Relaxed structures: Pnma Ni2Si(101) on Pn-3m Ag2O(110)

3 cells of Ni2Si(101) on 3 of Ag2O(110), with [10-1] along [1-11]; the film is strained by +4.4% and −4.2% in the plane and +0.5% along its normal. The learned potential PET-MAD placed the film on the substrate, for up to three pairs of terminations. DFT then relaxed up to 6 Å on each side of the interface, with the rest of the substrate held and the rest of the film rigid, and the same atoms of each slab alone.

The interface (84 Ag, 72 Ni, 42 O and 36 Si atoms), relaxed in r2SCAN+rVV10:
234
Lattice="4.7286 6.6872 0 -9.4571 6.6872 0 0 0 48" pbc="T T F"
Ag -7.308 6.701 7.158
Ag -2.579 6.701 7.158
Ag 2.149 6.701 7.158
O -9.364 6.704 7.827
O -4.635 6.704 7.827
O 0.094 6.704 7.827
O -2.198 3.36 7.914
O -6.927 10.047 7.914
O -2.198 10.047 7.914
Ag -0.881 1.828 8.103
Ag -5.596 4.883 8.091
Ag -0.867 4.883 8.091
Ag -5.609 8.515 8.103
Ag -0.881 8.515 8.103
Ag -5.596 11.57 8.091
Ag -3.379 3.36 9.573
Ag 1.35 3.36 9.573
Ag -3.379 10.047 9.573
Ag -8.45 6.694 9.738
Ag -3.721 6.694 9.738
Ag 1.008 6.694 9.738
O -4.643 3.356 11.22
O 0.085 3.356 11.22
O -4.643 10.043 11.22
Ag -1.135 1.687 11.275
Ag -5.866 5.024 11.282
Ag -1.137 5.024 11.282
O -7.077 6.7 11.305
O -2.348 6.7 11.305
O 2.38 6.7 11.305
Ag -5.864 8.374 11.275
Ag -1.135 8.374 11.275
Ag -5.866 11.711 11.282
Ag -3.546 3.344 12.957
Ag 1.182 3.344 12.957
Ag -8.275 6.687 12.957
Ag -3.546 6.687 12.957
Ag 1.182 6.687 12.957
Ag -3.546 10.031 12.957
O 0 0 14.629
Ag -1.182 1.672 14.629
O -2.364 3.344 14.629
O 2.364 3.344 14.629
Ag -5.911 5.015 14.629
Ag -1.182 5.015 14.629
Ag 3.546 5.015 14.629
O -4.729 6.687 14.629
O 0 6.687 14.629
Ag -5.911 8.359 14.629
Ag -1.182 8.359 14.629
O -2.364 10.031 14.629
Ag -3.546 3.344 16.3
Ag 1.182 3.344 16.3
Ag -8.275 6.687 16.3
Ag -3.546 6.687 16.3
Ag 1.182 6.687 16.3
Ag -3.546 10.031 16.3
Ag -1.182 1.672 17.972
O -4.729 3.344 17.972
O 0 3.344 17.972
Ag -5.911 5.015 17.972
Ag -1.182 5.015 17.972
Ag 3.546 5.015 17.972
O -7.093 6.687 17.972
O -2.364 6.687 17.972
O 2.364 6.687 17.972
Ag -5.911 8.359 17.972
Ag -1.182 8.359 17.972
O -4.729 10.031 17.972
Ag -3.546 3.344 19.644
Ag 1.182 3.344 19.644
Ag -8.275 6.687 19.644
Ag -3.546 6.687 19.644
Ag 1.182 6.687 19.644
Ag -3.546 10.031 19.644
O 0 0 21.316
Ag -1.182 1.672 21.316
O -2.364 3.344 21.316
O 2.364 3.344 21.316
Ag -5.911 5.015 21.316
Ag -1.182 5.015 21.316
Ag 3.546 5.015 21.316
O -4.729 6.687 21.316
O 0 6.687 21.316
Ag -5.911 8.359 21.316
Ag -1.182 8.359 21.316
O -2.364 10.031 21.316
Ag -3.546 3.344 22.988
Ag 1.182 3.344 22.988
Ag -8.275 6.687 22.988
Ag -3.546 6.687 22.988
Ag 1.182 6.687 22.988
Ag -3.546 10.031 22.988
Ag -5.705 4.924 24.425
O -6.911 6.705 24.504
Ag -1.03 8.207 24.451
Ag -5.916 8.513 24.508
Ag 3.275 5.028 24.59
Ag -1.195 4.865 24.689
O -2.347 6.572 24.656
O -4.732 10.188 24.657
O 0.134 3.262 24.795
O 2.096 6.801 24.816
O 0.205 9.868 24.774
Ag -1.268 1.7 24.934
Ag -8.554 6.312 25.743
Ag -2.899 9.956 25.946
Ag -3.918 7.299 26.106
Ag 0.974 6.162 26.447
Ag 1.373 2.999 26.504
O -5.594 5.316 26.695
Ag 1.038 9.095 26.667
O 3.969 5.76 26.892
Ag -1.396 7.816 27.182
Ag -6.325 7.11 27.447
Ag -1.421 3.658 27.468
Ag -0.544 1.109 27.811
Ag -3.748 5.087 27.851
O -0.123 5.411 28.071
O -6.779 9.1 28.109
Ag -4.016 9.212 28.337
Ag -1.431 10.45 28.264
Ag -3.825 12.028 28.346
Ag 2.652 5.301 28.601
O 1.337 8.177 28.975
O -1.931 7.425 29.351
Si -0.063 4.963 29.655
Si -3.433 6.791 29.696
Si -6.428 9.405 29.682
Si -2.077 2.197 29.834
Ni 0.172 2.531 29.939
Ni -5.805 6.846 30.045
Ni -2.579 4.466 30.077
Ni 3.834 6.981 30.34
Ni 0.415 9.319 30.316
Ni 1.233 6.758 30.382
Ni -2.099 9.082 30.356
Ni -5.099 11.066 30.419
Ni -2.508 11.547 30.445
Si -4.954 4.742 30.495
Si -8.13 6.977 30.483
Ni 1.749 4.23 30.837
Ni -4.519 8.633 30.86
Ni -1.309 6.403 30.951
Ni -7.022 8.538 31.681
Ni -0.762 3.97 31.782
Ni -3.867 6.272 31.829
Si 2.916 5.846 31.985
Si -3.433 10.265 32.01
Si -0.194 8.074 32.059
Ni 2.185 8.145 32.112
Ni 0.013 1.606 32.295
Ni -3.279 3.888 32.323
Ni -1.086 10.227 32.259
Ni -4.226 12.454 32.277
Ni -6.355 6.144 32.365
Ni 0.678 5.968 32.623
Ni -2.499 8.188 32.652
Ni -5.694 10.432 32.695
Si 1.22 3.455 32.914
Si -5.08 7.949 32.932
Si -1.926 5.628 32.958
Si -1.661 2.715 33.706
Si -4.84 4.924 33.749
Si -7.989 7.146 33.747
Ni 3.606 6.886 33.97
Ni 0.518 9.079 34
Ni -2.664 11.307 33.983
Ni -0.374 4.522 34.331
Ni -3.537 6.748 34.342
Ni -6.714 8.962 34.327
Ni 2.199 4.848 34.393
Ni -0.931 7.072 34.376
Ni -4.095 9.309 34.409
Si 1.372 6.998 34.602
Si -1.769 9.228 34.593
Si -4.938 11.482 34.596
Ni 0.252 2.089 34.879
Ni -2.89 4.321 34.885
Ni -6.048 6.551 34.891
Ni -2.257 1.878 35.831
Ni -5.409 4.107 35.831
Ni -8.561 6.337 35.831
Si 1.363 3.655 36.149
Si -1.789 5.884 36.149
Si -4.942 8.113 36.149
Ni 0.514 5.798 36.34
Ni 3.117 6.131 36.329
Ni -2.638 8.027 36.34
Ni -0.036 8.36 36.329
Ni -5.79 10.256 36.34
Ni -3.188 10.589 36.329
Ni -0.91 3.786 36.637
Ni -4.063 6.015 36.637
Ni -7.215 8.244 36.637
Si -0.321 1.273 36.947
Si -3.473 3.502 36.947
Si -6.625 5.731 36.947
Si 1.537 7.24 37.745
Si -1.616 9.47 37.745
Si -4.768 11.698 37.745
Ni 2.129 4.741 38.069
Ni -1.024 6.97 38.069
Ni -4.176 9.199 38.069
Ni -1.898 2.386 38.341
Ni -5.05 4.615 38.341
Ni -8.203 6.844 38.341
Ni 0.657 2.657 38.412
Ni -2.496 4.886 38.412
Ni -5.648 7.115 38.412
Si -0.192 4.799 38.662
Si -3.345 7.028 38.662
Si -6.497 9.257 38.662
Ni 3.517 6.698 38.829
Ni 0.365 8.927 38.829
Ni -2.788 11.156 38.829
Ni 0.916 6.368 39.805
Ni -2.236 8.597 39.805
Ni -5.389 10.826 39.805
Si -0.154 1.502 40.335
Ni -1.044 3.585 40.316
Si -3.306 3.731 40.335
Ni 1.55 3.916 40.297
Ni -4.197 5.814 40.316
Si -6.458 5.96 40.335
Ni -1.602 6.145 40.297
Ni -7.349 8.043 40.316
Ni -4.755 8.374 40.297
Ni 2.221 8.202 40.553
Ni -0.931 10.431 40.553
Ni -4.084 12.66 40.553
Si 2.867 5.784 40.821
Si -0.285 8.013 40.821
Si -3.438 10.242 40.821

The strained slab of Pnma Ni2Si(101) alone (72 Ni and 36 Si atoms), relaxed in r2SCAN+rVV10:
108
Lattice="4.7286 6.6872 0 -9.4571 6.6872 0 0 0 24" pbc="T T F"
Si -0.119 4.906 6.531
Si -3.272 7.134 6.53
Si -6.423 9.364 6.531
Ni 0.555 2.515 6.735
Ni -2.597 4.744 6.735
Ni -5.75 6.974 6.735
Si -1.783 2.552 6.856
Si -4.935 4.782 6.855
Si -8.089 7.01 6.856
Ni 1.178 6.741 7.026
Ni 3.846 7.17 6.965
Ni -1.974 8.969 7.026
Ni 0.694 9.4 6.964
Ni -5.126 11.199 7.026
Ni -2.458 11.628 6.965
Ni 1.821 4.306 7.578
Ni -1.332 6.535 7.578
Ni -4.484 8.764 7.578
Ni -0.764 3.993 8.507
Si 2.97 5.93 8.542
Ni -3.916 6.222 8.507
Si -0.183 8.159 8.54
Ni -7.069 8.451 8.507
Si -3.334 10.388 8.541
Ni 2.144 8.106 8.791
Ni -1.007 10.336 8.79
Ni -4.16 12.564 8.791
Ni -0.052 1.656 8.99
Ni -3.204 3.885 8.99
Ni -6.357 6.114 8.99
Ni 0.648 5.99 9.293
Ni -2.504 8.219 9.294
Ni -5.656 10.448 9.293
Si 1.225 3.461 9.594
Si -1.927 5.69 9.595
Si -5.08 7.919 9.594
Si -1.69 2.682 10.402
Si -4.842 4.91 10.402
Si -7.995 7.14 10.402
Ni 3.617 6.843 10.591
Ni 0.464 9.072 10.591
Ni -2.688 11.301 10.591
Ni -0.393 4.516 10.995
Ni 2.205 4.847 11.039
Ni -3.546 6.745 10.995
Ni -0.948 7.076 11.039
Ni -6.698 8.974 10.995
Ni -4.1 9.305 11.039
Si 1.368 7.007 11.235
Si -1.784 9.236 11.236
Si -4.936 11.465 11.235
Ni 0.247 2.077 11.538
Ni -2.905 4.306 11.538
Ni -6.058 6.535 11.538
Ni -2.257 1.874 12.478
Ni -5.409 4.103 12.478
Ni -8.562 6.332 12.478
Si 1.363 3.65 12.797
Si -1.79 5.879 12.797
Si -4.942 8.108 12.797
Ni 0.514 5.793 12.988
Ni 3.116 6.126 12.976
Ni -2.638 8.022 12.988
Ni -0.036 8.355 12.976
Ni -5.791 10.251 12.988
Ni -3.188 10.585 12.976
Ni -0.911 3.781 13.285
Ni -4.063 6.01 13.285
Ni -7.215 8.239 13.285
Si -0.321 1.268 13.595
Si -3.473 3.498 13.595
Si -6.626 5.727 13.595
Si 1.536 7.236 14.393
Si -1.616 9.465 14.393
Si -4.769 11.694 14.393
Ni 2.128 4.736 14.717
Ni -1.024 6.965 14.717
Ni -4.176 9.194 14.717
Ni -1.898 2.382 14.988
Ni -5.05 4.611 14.988
Ni -8.203 6.84 14.988
Ni 0.657 2.652 15.06
Ni -2.496 4.881 15.06
Ni -5.648 7.11 15.06
Si -0.193 4.795 15.31
Si -3.345 7.024 15.31
Si -6.497 9.253 15.31
Ni 3.517 6.693 15.477
Ni 0.365 8.922 15.477
Ni -2.788 11.151 15.477
Ni 0.916 6.363 16.453
Ni -2.237 8.592 16.453
Ni -5.389 10.821 16.453
Ni 1.55 3.911 16.945
Ni -1.602 6.14 16.945
Ni -4.755 8.369 16.945
Si -0.154 1.497 16.983
Ni -1.045 3.58 16.964
Si -3.306 3.726 16.983
Ni -4.197 5.809 16.964
Si -6.459 5.955 16.983
Ni -7.349 8.038 16.964
Ni 2.221 8.198 17.201
Ni -0.932 10.427 17.201
Ni -4.084 12.656 17.201
Si 2.867 5.779 17.468
Si -0.285 8.008 17.468
Si -3.438 10.237 17.468

The interface (84 Ag, 72 Ni, 42 O and 36 Si atoms), relaxed in r2SCAN+rVV10:
234
Lattice="4.7286 6.6872 0 -9.4571 6.6872 0 0 0 48" pbc="T T F"
Ag -7.308 6.701 7.283
Ag -2.579 6.701 7.283
Ag 2.149 6.701 7.283
O -2.198 3.36 8.039
O -9.364 6.704 7.952
O -4.635 6.704 7.952
O 0.094 6.704 7.952
O -6.927 10.047 8.039
O -2.198 10.047 8.039
Ag -0.881 1.828 8.228
Ag -5.596 4.883 8.216
Ag -0.867 4.883 8.216
Ag -5.609 8.515 8.228
Ag -0.881 8.515 8.228
Ag -5.596 11.57 8.216
Ag -3.379 3.36 9.698
Ag 1.35 3.36 9.698
Ag -3.379 10.047 9.698
Ag -8.45 6.694 9.863
Ag -3.721 6.694 9.863
Ag 1.008 6.694 9.863
O -4.643 3.356 11.345
O 0.085 3.356 11.345
O -4.643 10.043 11.345
Ag -1.135 1.687 11.4
Ag -5.866 5.024 11.407
Ag -1.137 5.024 11.407
O -7.077 6.7 11.43
O -2.348 6.7 11.43
O 2.38 6.7 11.43
Ag -5.864 8.374 11.4
Ag -1.135 8.374 11.4
Ag -5.866 11.711 11.407
Ag -3.546 3.344 13.082
Ag 1.182 3.344 13.082
Ag -8.275 6.687 13.082
Ag -3.546 6.687 13.082
Ag 1.182 6.687 13.082
Ag -3.546 10.031 13.082
O 0 0 14.754
Ag -1.182 1.672 14.754
O -2.364 3.344 14.754
O 2.364 3.344 14.754
Ag -5.911 5.015 14.754
Ag -1.182 5.015 14.754
Ag 3.546 5.015 14.754
O -4.729 6.687 14.754
O 0 6.687 14.754
Ag -5.911 8.359 14.754
Ag -1.182 8.359 14.754
O -2.364 10.031 14.754
Ag -3.546 3.344 16.426
Ag 1.182 3.344 16.426
Ag -8.275 6.687 16.426
Ag -3.546 6.687 16.426
Ag 1.182 6.687 16.426
Ag -3.546 10.031 16.426
Ag -1.182 1.672 18.097
O -4.729 3.344 18.097
O 0 3.344 18.097
Ag -5.911 5.015 18.097
Ag -1.182 5.015 18.097
Ag 3.546 5.015 18.097
O -7.093 6.687 18.097
O -2.364 6.687 18.097
O 2.364 6.687 18.097
Ag -5.911 8.359 18.097
Ag -1.182 8.359 18.097
O -4.729 10.031 18.097
Ag -3.546 3.344 19.769
Ag 1.182 3.344 19.769
Ag -8.275 6.687 19.769
Ag -3.546 6.687 19.769
Ag 1.182 6.687 19.769
Ag -3.546 10.031 19.769
O 0 0 21.441
Ag -1.182 1.672 21.441
O -2.364 3.344 21.441
O 2.364 3.344 21.441
Ag -5.911 5.015 21.441
Ag -1.182 5.015 21.441
Ag 3.546 5.015 21.441
O -4.729 6.687 21.441
O 0 6.687 21.441
Ag -5.911 8.359 21.441
Ag -1.182 8.359 21.441
O -2.364 10.031 21.441
Ag -3.546 3.344 23.113
Ag 1.182 3.344 23.113
Ag -8.275 6.687 23.113
Ag -3.546 6.687 23.113
Ag 1.182 6.687 23.113
Ag -3.546 10.031 23.113
Ag -5.851 4.947 24.482
Ag -1.351 4.784 24.603
Ag -1.045 1.55 24.74
O -2.237 6.737 24.68
O -6.999 6.758 24.676
Ag -1.044 8.41 24.7
O 0.09 3.241 24.842
O 2.401 6.63 24.776
Ag -5.829 8.451 24.782
O -4.493 10.05 24.944
O -4.481 3.338 24.961
Ag -5.875 11.614 24.983
Ag 0.7 6.18 25.92
Ag -3.839 6.464 25.99
Ag -8.102 6.04 26.303
Ag 1.637 3.1 26.392
Ag -3.233 2.356 26.45
Ag -3.705 9.329 26.798
O -5.438 5.587 27.012
O -0.794 5.38 27.165
Ag -0.969 9.869 27.214
Ag -6.013 7.741 27.745
Ag 3.777 6.551 27.904
Ag -1.674 7.078 27.977
O -4.093 11.708 28.028
O 2.131 7.9 28.098
O 0.609 1.908 28.161
Ag -1.26 3.348 28.24
Ag -5.969 10.389 28.23
Ag -3.666 4.875 28.281
Ag 1.106 5.293 28.427
O -2.678 8.829 28.662
Ag -6.663 5.237 28.86
Si 0.905 2.235 29.736
Ni 1.968 7.327 29.859
Ni -1.342 9.329 29.932
Ni -4.312 11.662 29.934
Si -2.237 4.471 30.29
Si -5.349 6.878 30.271
Ni -6.335 8.89 30.324
Ni -3.749 9.092 30.269
Ni 2.673 4.86 30.441
Ni -0.504 6.968 30.399
Ni 0.055 4.307 30.504
Ni -3.115 6.566 30.451
Ni -4.623 4.638 30.689
Ni -7.722 6.959 30.743
Ni -1.264 2.362 30.753
Si 3.974 6.702 30.922
Si 0.725 8.892 30.898
Si -2.435 10.993 31.124
Si 1.073 5.909 31.702
Si -5.234 10.307 31.701
Si -2.097 8.071 31.776
Ni 1.695 3.334 32.098
Ni -1.479 5.594 32.158
Ni -4.616 7.851 32.181
Ni -2.944 3.542 32.412
Ni -6.081 5.812 32.442
Ni 2.315 7.693 32.389
Ni -0.818 9.894 32.406
Ni -3.999 12.136 32.391
Ni 0.218 1.309 32.486
Si -3.773 5.696 32.607
Si -6.913 7.959 32.627
Si -0.606 3.47 32.653
Ni 2.991 5.264 32.929
Ni -0.156 7.487 32.952
Ni -3.314 9.718 32.959
Ni 0.503 5.053 33.821
Ni -5.813 9.516 33.844
Ni -2.675 7.254 33.877
Si 4.094 6.796 34.193
Si 0.951 9.037 34.183
Si -2.195 11.276 34.187
Ni -1.469 2.26 34.374
Ni 1.137 2.63 34.43
Ni -4.615 4.503 34.361
Ni -2.011 4.824 34.424
Ni -7.776 6.735 34.353
Ni -5.178 7.076 34.441
Ni 1.832 6.937 34.717
Ni -1.323 9.168 34.712
Ni -4.469 11.396 34.712
Si 2.425 4.444 35.002
Si -0.728 6.652 35.01
Si -3.895 8.884 35.029
Si -0.493 3.66 35.844
Si -3.646 5.889 35.844
Si -6.798 8.118 35.844
Ni 0.124 1.179 36.145
Ni -3.029 3.409 36.145
Ni -6.181 5.638 36.145
Ni 0.826 5.521 36.42
Ni -2.326 7.75 36.42
Ni -5.478 9.979 36.42
Ni 3.416 5.829 36.477
Ni 0.264 8.058 36.477
Ni -2.889 10.287 36.477
Si 2.559 7.963 36.659
Si -0.593 10.192 36.659
Si -3.746 12.421 36.659
Ni 1.474 3.098 36.961
Ni -1.679 5.327 36.961
Ni -4.831 7.556 36.961
Ni -1.088 2.811 37.88
Ni -4.24 5.04 37.88
Ni -7.393 7.269 37.88
Si 2.569 4.644 38.282
Si -0.583 6.873 38.282
Si -3.735 9.102 38.282
Ni -0.442 0.379 38.422
Ni -3.595 2.608 38.422
Ni -6.747 4.837 38.422
Ni 1.721 6.788 38.436
Ni -1.431 9.017 38.436
Ni -4.584 11.246 38.436
Ni 0.251 4.711 38.619
Ni -2.901 6.94 38.619
Ni -6.054 9.169 38.619
Si 0.873 2.24 39.032
Si -2.279 4.469 39.032
Si -5.432 6.698 39.032
Si 2.625 8.063 40.135
Si -0.527 10.292 40.135
Si -3.679 12.521 40.135
Ni 3.322 5.704 40.243
Ni 0.169 7.933 40.243
Ni -2.983 10.162 40.243
Ni -0.697 3.362 40.39
Ni 1.893 3.685 40.4
Ni -3.85 5.591 40.39
Ni -1.26 5.915 40.4
Ni -7.002 7.82 40.39
Ni -4.412 8.144 40.4
Si 0.996 5.76 40.585
Si -2.156 7.989 40.585
Si -5.309 10.218 40.585
Ni 0.037 1.06 40.755
Ni -3.115 3.289 40.755
Ni -6.268 5.518 40.755

The strained slab of Pnma Ni2Si(101) alone (72 Ni and 36 Si atoms), relaxed in r2SCAN+rVV10:
108
Lattice="4.7286 6.6872 0 -9.4571 6.6872 0 0 0 24" pbc="T T F"
Ni 1.924 7.075 6.636
Ni -1.229 9.304 6.635
Ni -4.381 11.533 6.635
Si 0.957 2.364 6.8
Si -2.195 4.593 6.8
Si -5.347 6.823 6.8
Ni 0.062 4.442 7.01
Ni 2.659 4.771 7.03
Ni -3.09 6.671 7.01
Ni -0.494 6.999 7.03
Ni -6.243 8.9 7.01
Ni -3.646 9.228 7.03
Ni -1.354 2.439 7.204
Ni -4.506 4.668 7.204
Ni -7.659 6.897 7.204
Si 4.051 6.739 7.265
Si 0.898 8.968 7.265
Si -2.254 11.197 7.265
Si 1.094 5.9 8.37
Si -2.059 8.129 8.37
Si -5.211 10.359 8.37
Ni 1.692 3.404 8.757
Ni -1.46 5.633 8.757
Ni -4.613 7.862 8.757
Ni 0.232 1.339 8.947
Ni -2.92 3.569 8.947
Ni -6.072 5.798 8.947
Ni 2.392 7.737 8.98
Ni -0.76 9.966 8.98
Ni -3.913 12.195 8.98
Si -0.611 3.49 9.16
Si -3.764 5.719 9.16
Si -6.916 7.948 9.16
Ni 3.028 5.292 9.567
Ni -0.125 7.521 9.566
Ni -3.277 9.75 9.566
Ni 0.486 5.043 10.449
Ni -2.666 7.272 10.449
Ni -5.819 9.501 10.449
Si 4.137 6.858 10.732
Si 0.984 9.087 10.732
Si -2.168 11.316 10.732
Ni -1.448 2.305 10.935
Ni -4.6 4.534 10.935
Ni -7.752 6.763 10.935
Ni 1.132 2.615 10.996
Ni -2.02 4.844 10.996
Ni -5.172 7.073 10.996
Ni 1.848 6.963 11.276
Ni -1.305 9.192 11.276
Ni -4.457 11.421 11.276
Si 2.425 4.44 11.592
Si -0.728 6.669 11.592
Si -3.88 8.898 11.592
Si -0.48 3.68 12.415
Si -3.633 5.909 12.415
Si -6.785 8.138 12.415
Ni 0.137 1.2 12.716
Ni -3.016 3.429 12.716
Ni -6.168 5.658 12.716
Ni 0.839 5.541 12.992
Ni 3.429 5.849 13.049
Ni -2.313 7.771 12.992
Ni 0.277 8.078 13.049
Ni -5.466 10 12.992
Ni -2.876 10.307 13.049
Si 2.572 7.984 13.231
Si -0.58 10.213 13.231
Si -3.733 12.442 13.231
Ni 1.486 3.119 13.532
Ni -1.666 5.348 13.532
Ni -4.818 7.577 13.532
Ni -1.075 2.831 14.451
Ni -4.227 5.06 14.451
Ni -7.38 7.289 14.451
Si 2.582 4.665 14.854
Si -0.57 6.894 14.854
Si -3.722 9.123 14.854
Ni -0.429 0.4 14.994
Ni -3.582 2.629 14.994
Ni -6.734 4.858 14.994
Ni 1.734 6.808 15.008
Ni -1.418 9.037 15.008
Ni -4.571 11.266 15.008
Ni 0.264 4.732 15.191
Ni -2.889 6.961 15.191
Ni -6.041 9.19 15.191
Si 0.886 2.261 15.604
Si -2.266 4.49 15.604
Si -5.419 6.719 15.604
Si 2.638 8.083 16.706
Si -0.514 10.312 16.706
Si -3.667 12.541 16.706
Ni 3.334 5.725 16.814
Ni 0.182 7.954 16.814
Ni -2.97 10.183 16.814
Ni -0.685 3.382 16.961
Ni 1.905 3.706 16.972
Ni -3.837 5.611 16.961
Ni -1.247 5.935 16.972
Ni -6.989 7.84 16.961
Ni -4.399 8.164 16.972
Si 1.009 5.78 17.156
Si -2.143 8.01 17.156
Si -5.296 10.239 17.156
Ni 0.05 1.08 17.327
Ni -3.102 3.309 17.327
Ni -6.255 5.538 17.327

The interface (84 Ag, 72 Ni, 42 O and 36 Si atoms), relaxed in r2SCAN+rVV10:
234
Lattice="4.7286 6.6872 0 -9.4571 6.6872 0 0 0 48" pbc="T T F"
Ag -7.308 6.701 6.837
Ag -2.579 6.701 6.837
Ag 2.149 6.701 6.837
O -9.364 6.704 7.506
O -4.635 6.704 7.506
O 0.094 6.704 7.506
O -2.198 3.36 7.593
O -6.927 10.047 7.593
O -2.198 10.047 7.593
Ag -0.881 1.828 7.782
Ag -5.596 4.883 7.77
Ag -0.867 4.883 7.77
Ag -5.609 8.515 7.782
Ag -0.881 8.515 7.782
Ag -5.596 11.57 7.77
Ag -3.379 3.36 9.252
Ag 1.35 3.36 9.252
Ag -3.379 10.047 9.252
Ag -8.45 6.694 9.417
Ag -3.721 6.694 9.417
Ag 1.008 6.694 9.417
O -4.643 3.356 10.899
O 0.085 3.356 10.899
O -4.643 10.043 10.899
Ag -1.135 1.687 10.954
Ag -5.866 5.024 10.961
Ag -1.137 5.024 10.961
O -7.077 6.7 10.983
O -2.348 6.7 10.983
O 2.38 6.7 10.983
Ag -5.864 8.374 10.954
Ag -1.135 8.374 10.954
Ag -5.866 11.711 10.961
Ag -3.546 3.344 12.636
Ag 1.182 3.344 12.636
Ag -8.275 6.687 12.636
Ag -3.546 6.687 12.636
Ag 1.182 6.687 12.636
Ag -3.546 10.031 12.636
O 0 0 14.308
Ag -1.182 1.672 14.308
O -2.364 3.344 14.308
O 2.364 3.344 14.308
Ag -5.911 5.015 14.308
Ag -1.182 5.015 14.308
Ag 3.546 5.015 14.308
O -4.729 6.687 14.308
O 0 6.687 14.308
Ag -5.911 8.359 14.308
Ag -1.182 8.359 14.308
O -2.364 10.031 14.308
Ag -3.546 3.344 15.979
Ag 1.182 3.344 15.979
Ag -8.275 6.687 15.979
Ag -3.546 6.687 15.979
Ag 1.182 6.687 15.979
Ag -3.546 10.031 15.979
Ag -1.182 1.672 17.651
O -4.729 3.344 17.651
O 0 3.344 17.651
Ag -5.911 5.015 17.651
Ag -1.182 5.015 17.651
Ag 3.546 5.015 17.651
O -7.093 6.687 17.651
O -2.364 6.687 17.651
O 2.364 6.687 17.651
Ag -5.911 8.359 17.651
Ag -1.182 8.359 17.651
O -4.729 10.031 17.651
Ag -3.546 3.344 19.323
Ag 1.182 3.344 19.323
Ag -8.275 6.687 19.323
Ag -3.546 6.687 19.323
Ag 1.182 6.687 19.323
Ag -3.546 10.031 19.323
O 0 0 20.995
Ag -1.182 1.672 20.995
O -2.364 3.344 20.995
O 2.364 3.344 20.995
Ag -5.911 5.015 20.995
Ag -1.182 5.015 20.995
Ag 3.546 5.015 20.995
O -4.729 6.687 20.995
O 0 6.687 20.995
Ag -5.911 8.359 20.995
Ag -1.182 8.359 20.995
O -2.364 10.031 20.995
Ag -3.546 3.344 22.667
Ag 1.182 3.344 22.667
Ag -8.275 6.687 22.667
Ag -3.546 6.687 22.667
Ag 1.182 6.687 22.667
Ag -3.546 10.031 22.667
O -0.208 3.418 24.155
Ag -1.285 5.188 24.207
O -6.975 6.512 24.211
Ag -5.926 8.276 24.229
Ag -1.25 1.641 24.253
Ag -5.725 4.839 24.301
O 2.396 6.588 24.319
O -2.317 6.99 24.294
Ag -5.928 11.568 24.305
O -4.698 9.925 24.375
Ag -0.979 8.537 24.452
O -4.303 3.34 24.613
Ag -3.843 6.628 25.639
Ag 0.903 6.539 25.737
Ag -8.278 6.352 25.779
Ag 0.886 3.153 25.869
Ag -2.938 2.954 26.289
Ag -3.934 9.596 26.273
O -5.329 5.944 26.897
O -0.443 6.266 27.236
Ag -6.129 11.268 27.329
O -4.819 12.884 27.339
Ag -1.647 10.914 27.491
Ag -1.035 1.479 27.603
O 1.904 2.983 27.655
Ag -1.824 7.739 27.654
Ag -0.932 4.171 27.766
Ag -6.546 7.45 27.937
Ag -3.558 5.236 28.036
O -3.022 9.393 28.14
Ag 1.561 6.518 28.443
O 0.581 8.747 29.138
Ag -3.813 12.083 29.133
Si 1.485 3.12 29.278
Si -1.982 4.859 29.951
Si -5.324 7.035 30.044
Ni -0.423 7.314 29.999
Ni -3.295 9.59 29.992
Ni -0.732 2.646 30.109
Ni 0.304 4.838 30.119
Ni 2.96 5.085 30.072
Ni -2.98 6.955 30.098
Ni -5.92 9.214 30.084
Ni -7.827 7.702 30.207
Ni -4.391 4.987 30.442
Si 4.051 7.057 30.527
Si 1.002 9.251 30.618
Si -1.969 11.331 30.695
Si 1.411 6.345 31.306
Si -1.838 8.428 31.403
Si -4.964 10.682 31.425
Ni 1.927 3.688 31.741
Ni -1.252 5.995 31.798
Ni -4.366 8.21 31.803
Ni -3.659 12.534 31.891
Ni -2.677 3.964 32.027
Ni 2.579 8.182 31.959
Ni -0.513 10.203 32.093
Ni 0.409 1.673 32.169
Si -0.377 3.814 32.161
Ni -5.822 6.157 32.177
Si -6.71 8.278 32.182
Si -3.515 6.104 32.319
Ni 3.286 5.679 32.53
Ni 0.143 7.843 32.54
Ni -3.031 10.109 32.517
Ni 0.748 5.405 33.394
Ni -2.395 7.66 33.516
Ni -5.591 9.838 33.495
Si -3.527 2.733 33.813
Si -0.391 0.498 33.861
Si -6.704 4.926 33.855
Ni -1.224 2.678 33.979
Ni -4.385 4.875 34.033
Ni -7.521 7.11 33.978
Ni 1.384 3.005 34.057
Ni -1.764 5.22 34.052
Ni -4.892 7.454 34.09
Ni 2.072 7.319 34.324
Ni -4.237 11.772 34.301
Ni -1.063 9.539 34.365
Si 2.672 4.825 34.608
Si -0.455 7.023 34.626
Si -3.627 9.286 34.632
Si -0.219 4.058 35.455
Si -3.372 6.287 35.455
Si -6.524 8.516 35.455
Ni 0.362 1.568 35.755
Ni -2.79 3.797 35.755
Ni -5.943 6.026 35.755
Ni 1.085 5.902 36.05
Ni 3.671 6.214 36.1
Ni -2.068 8.131 36.05
Ni 0.519 8.443 36.1
Ni -5.22 10.36 36.05
Ni -2.633 10.672 36.1
Si -1.909 1.679 36.28
Si -5.061 3.908 36.28
Si -8.214 6.137 36.28
Ni 1.725 3.465 36.626
Ni -1.427 5.694 36.626
Ni -4.58 7.923 36.626
Ni -0.8 3.245 37.503
Ni -3.952 5.474 37.503
Ni -7.104 7.703 37.503
Si 2.832 5.031 37.903
Si -0.321 7.261 37.903
Si -3.473 9.489 37.903
Ni -0.165 0.793 38.011
Ni -3.318 3.022 38.011
Ni -6.47 5.252 38.011
Ni 1.986 7.18 38.07
Ni -1.167 9.409 38.07
Ni -4.319 11.638 38.07
Ni 0.534 5.128 38.295
Ni -2.618 7.357 38.295
Ni -5.77 9.586 38.295
Si 1.121 2.615 38.748
Si -2.031 4.844 38.748
Si -5.183 7.073 38.748
Si -1.65 2.039 39.381
Si -4.802 4.268 39.381
Si -7.954 6.497 39.381
Ni 3.59 6.108 39.858
Ni 0.438 8.337 39.858
Ni -2.715 10.566 39.858
Ni 2.163 4.086 40.039
Ni -0.99 6.316 40.039
Ni -4.142 8.544 40.039
Ni -0.394 3.815 40.112
Ni -3.546 6.044 40.112
Ni -6.698 8.274 40.112
Si 1.249 6.138 40.292
Si -1.903 8.367 40.292
Si -5.056 10.597 40.292
Ni 0.238 1.367 40.509
Ni -2.914 3.596 40.509
Ni -6.066 5.825 40.509
Ni 2.436 7.822 41.208
Ni -0.716 10.051 41.208
Ni -3.869 12.28 41.208
